Relaxed structures: I4/mmm Ba2PbO4(112) on P63/mmc InSe(0001)

2 cells of Ba2PbO4(112) on 6 of InSe(0001), with [11-1] along [1-100]; the film is strained by −0.9% and −4.3% in the plane and +2.8% along its normal. The learned potential PET-MAD placed the film on the substrate, for up to three pairs of terminations. DFT then relaxed up to 6 Å on each side of the interface, with the rest of the substrate held and the rest of the film rigid, and the same atoms of each slab alone.

The interface (28 Ba, 36 In, 56 O, 14 Pb and 36 Se atoms), relaxed in r2SCAN+rVV10:
170
Lattice="0 6.9726 0 -12.0769 0 0 0 0 57.6" pbc="T T F"
Se -12.07 2.33 6.766
Se -8.045 2.33 6.766
Se -4.019 2.33 6.766
Se -10.058 5.816 6.766
Se -6.032 5.816 6.766
Se -2.006 5.816 6.766
In -10.058 1.17 8.035
In -6.033 1.17 8.035
In -2.007 1.17 8.035
In -12.071 4.656 8.035
In -8.045 4.656 8.035
In -4.02 4.656 8.035
In -10.064 1.162 10.833
In -6.038 1.162 10.833
In -2.013 1.162 10.833
In -8.051 4.648 10.833
In -4.026 4.648 10.833
In 0 4.648 10.833
Se -8.051 2.324 12.1
Se -4.026 2.324 12.1
Se 0 2.324 12.1
Se -10.064 5.81 12.1
Se -6.038 5.81 12.1
Se -2.013 5.81 12.1
Se -10.064 1.162 15.229
Se -6.038 1.162 15.229
Se -2.013 1.162 15.229
Se -8.051 4.648 15.229
Se -4.026 4.648 15.229
Se 0 4.648 15.229
In -8.051 2.324 16.497
In -4.026 2.324 16.497
In 0 2.324 16.497
In -10.064 5.81 16.497
In -6.038 5.81 16.497
In -2.013 5.81 16.497
In -8.051 2.324 19.288
In -4.026 2.324 19.288
In 0 2.324 19.288
In -10.064 5.81 19.288
In -6.038 5.81 19.288
In -2.013 5.81 19.288
Se -10.064 1.162 20.556
Se -6.038 1.162 20.556
Se -2.013 1.162 20.556
Se -8.051 4.648 20.556
Se -4.026 4.648 20.556
Se 0 4.648 20.556
Se -8.051 2.324 23.685
Se -4.026 2.324 23.685
Se 0 2.324 23.685
Se -10.064 5.81 23.685
Se -6.038 5.81 23.685
Se -2.013 5.81 23.685
In -10.065 1.164 24.934
In -2.009 1.15 24.932
In -6.042 1.157 24.954
In -8.049 4.654 24.952
In -4.025 4.653 24.965
In -0.004 4.658 24.965
In -6.063 1.116 27.741
In -1.966 1.127 27.691
In -10.083 1.198 27.71
In -0.015 4.639 27.772
In -8.04 4.689 27.752
In -4.036 4.687 27.768
Se -4.003 2.292 28.879
Se -8.053 2.348 28.983
Se -0.017 2.316 28.999
Se -10.064 5.848 29.02
Se -6.041 5.809 29.086
Se -2.024 5.815 29.062
O -10.558 3.127 31.59
O -4.564 3.406 31.665
O -1.008 1.051 31.784
O -6.736 1.092 31.884
Ba -9.402 0.959 32.002
Ba -3.639 1.035 32.026
Pb -0.375 2.848 32.518
Pb -6.427 3.003 32.575
O -0.705 4.699 33.423
O -6.982 4.812 33.395
Ba -9.648 4.429 33.637
Ba -3.439 4.469 33.653
O -8.21 2.217 34.019
O -2.171 2.209 34.043
O -11.323 2.182 34.224
O -5.261 2.367 34.277
Ba -6.643 0.016 34.644
O -9.738 6.697 34.609
O -3.792 6.739 34.584
Ba -0.632 6.951 34.638
Pb -9.678 1.639 35.511
Pb -3.638 1.672 35.528
Ba -6.714 3.31 36.337
Ba -0.638 3.294 36.324
O -9.645 3.596 36.353
O -3.517 3.607 36.404
O -8.158 1.033 36.923
O -2.112 0.996 36.899
O -11.152 1.056 36.979
O -5.121 1.085 36.983
O -6.654 5.497 37.49
O -0.616 5.497 37.49
Ba -9.675 5.759 37.569
Ba -3.637 5.759 37.569
Pb -6.654 0.45 38.368
Pb -0.616 0.45 38.368
Ba -9.675 2.114 39.167
Ba -3.637 2.114 39.167
O -6.654 2.376 39.246
O -0.615 2.376 39.246
O -11.188 6.811 39.794
O -8.165 6.814 39.789
O -5.149 6.811 39.794
O -2.127 6.814 39.789
O -9.674 4.278 40.335
O -3.635 4.278 40.335
Ba -6.656 4.54 40.414
Ba -0.617 4.54 40.414
Pb -9.674 6.204 41.213
Pb -3.635 6.204 41.213
Ba -6.656 0.895 42.012
Ba -0.618 0.895 42.012
O -9.673 1.157 42.09
O -3.635 1.157 42.09
O -11.184 5.595 42.634
O -8.168 5.593 42.639
O -5.146 5.595 42.634
O -2.13 5.593 42.639
O -6.654 3.059 43.18
O -0.616 3.059 43.18
Ba -9.675 3.321 43.259
Ba -3.637 3.321 43.259
Pb -6.654 4.985 44.057
Pb -0.616 4.985 44.057
Ba -9.675 6.649 44.857
Ba -3.637 6.649 44.857
O -6.654 6.911 44.935
O -0.615 6.911 44.935
O -11.188 4.374 45.484
O -8.165 4.376 45.479
O -5.149 4.374 45.484
O -2.127 4.376 45.479
O -9.673 1.82 46.07
O -3.634 1.82 46.07
Ba -6.667 2.118 46.111
Ba -0.628 2.118 46.111
Pb -9.677 3.773 46.919
Pb -3.638 3.773 46.919
Ba -6.683 5.418 47.768
Ba -0.645 5.418 47.768
O -9.706 5.688 47.818
O -3.668 5.688 47.818
O -11.314 3.216 48.236
O -5.275 3.216 48.236
O -8.21 3.196 48.412
O -2.171 3.196 48.412
Ba -9.565 0.976 48.764
Ba -3.527 0.976 48.764
O -6.804 0.649 48.991
O -0.765 0.649 48.991
Pb -6.405 2.458 49.927
Pb -0.367 2.458 49.927
Ba -9.544 4.382 50.473
Ba -3.505 4.382 50.473
O -10.534 2.151 50.813
O -4.496 2.151 50.813
O -7 4.221 50.758
O -0.962 4.221 50.758

The strained slab of I4/mmm Ba2PbO4(112) alone (28 Ba, 56 O and 14 Pb atoms), relaxed in r2SCAN+rVV10:
98
Lattice="0 6.9726 0 -12.0769 0 0 0 0 33.6" pbc="T T F"
O -10.561 3.245 7.208
O -4.525 3.264 7.213
O -6.952 1.131 7.342
O -0.941 1.135 7.32
Ba -9.536 1.025 7.565
Ba -3.518 1.031 7.56
Pb -6.412 2.938 8.115
Pb -0.373 2.925 8.109
O -6.838 4.75 9.029
O -0.776 4.737 9.04
Ba -9.571 4.434 9.245
Ba -3.517 4.436 9.246
O -8.209 2.209 9.623
O -2.169 2.204 9.622
O -11.309 2.204 9.796
O -5.27 2.23 9.807
O -9.745 6.697 10.191
O -3.723 6.703 10.183
Ba -6.666 6.967 10.233
Ba -0.63 6.961 10.241
Pb -9.677 1.636 11.1
Pb -3.639 1.639 11.1
Ba -6.684 3.292 11.895
Ba -0.641 3.29 11.891
O -9.652 3.591 11.948
O -3.597 3.591 11.953
O -8.158 1.021 12.511
O -2.119 1.013 12.505
O -11.162 1.047 12.558
O -5.123 1.051 12.56
O -6.657 5.48 13.078
O -0.618 5.48 13.078
Ba -9.677 5.742 13.157
Ba -3.639 5.742 13.157
Pb -6.657 0.433 13.956
Pb -0.618 0.433 13.956
Ba -9.677 2.097 14.755
Ba -3.639 2.097 14.755
O -6.656 2.359 14.833
O -0.618 2.359 14.833
O -11.19 6.794 15.382
O -8.168 6.797 15.377
O -5.151 6.794 15.382
O -2.129 6.797 15.377
O -9.676 4.261 15.922
O -3.638 4.261 15.922
Ba -6.658 4.523 16.002
Ba -0.62 4.523 16.002
Pb -9.676 6.187 16.8
Pb -3.638 6.187 16.8
Ba -6.658 0.878 17.6
Ba -0.62 0.878 17.6
O -9.675 1.14 17.678
O -3.637 1.14 17.678
O -11.187 5.578 18.221
O -8.171 5.575 18.227
O -5.148 5.578 18.221
O -2.132 5.575 18.227
O -6.657 3.042 18.767
O -0.618 3.042 18.767
Ba -9.677 3.304 18.846
Ba -3.639 3.304 18.846
Pb -6.657 4.968 19.645
Pb -0.618 4.968 19.645
Ba -9.677 6.632 20.445
Ba -3.639 6.632 20.445
O -6.656 6.894 20.523
O -0.618 6.894 20.523
O -11.19 4.357 21.071
O -8.168 4.359 21.066
O -5.151 4.357 21.071
O -2.129 4.359 21.066
O -9.675 1.803 21.658
O -3.636 1.803 21.658
Ba -6.669 2.101 21.699
Ba -0.631 2.101 21.699
Pb -9.679 3.756 22.506
Pb -3.641 3.756 22.506
Ba -6.686 5.401 23.356
Ba -0.647 5.401 23.356
O -9.709 5.671 23.406
O -3.67 5.671 23.406
O -11.316 3.199 23.824
O -5.277 3.199 23.824
O -8.212 3.179 24
O -2.174 3.179 24
Ba -9.568 0.958 24.351
Ba -3.529 0.958 24.351
O -6.806 0.632 24.579
O -0.767 0.632 24.579
Pb -6.407 2.441 25.515
Pb -0.369 2.441 25.515
Ba -9.546 4.365 26.06
Ba -3.508 4.365 26.06
O -7.003 4.204 26.346
O -0.964 4.204 26.346
O -10.537 2.134 26.4
O -4.498 2.134 26.4
